Relaxed crystal structures

HfTe5 (Cmcm), relaxed in optB86b-vdW:
{"group": "Cmcm", "cell": {"a": 3.985, "b": 14.581, "c": 13.724}, "sites": [["Hf", "4c", 0, 0.1855, 0.25], ["Te", "4c", 0, 0.8378, 0.25], ["Te", "8f", 0, 0.2917, 0.0659], ["Te", "8f", 0, 0.4281, 0.648]]}

Pd3Te4 (C2/m), relaxed in optB86b-vdW:
{"group": "C2/m", "cell": {"a": 13.075, "b": 4.197, "c": 7.015, "beta": 121.79}, "sites": [["Pd", "2a", 0, 0, 0], ["Pd", "4i", 0.2607, 0, 0.2761], ["Te", "4i", 0.1145, 0, 0.4599], ["Te", "4i", 0.3653, 0, 0.023]]}
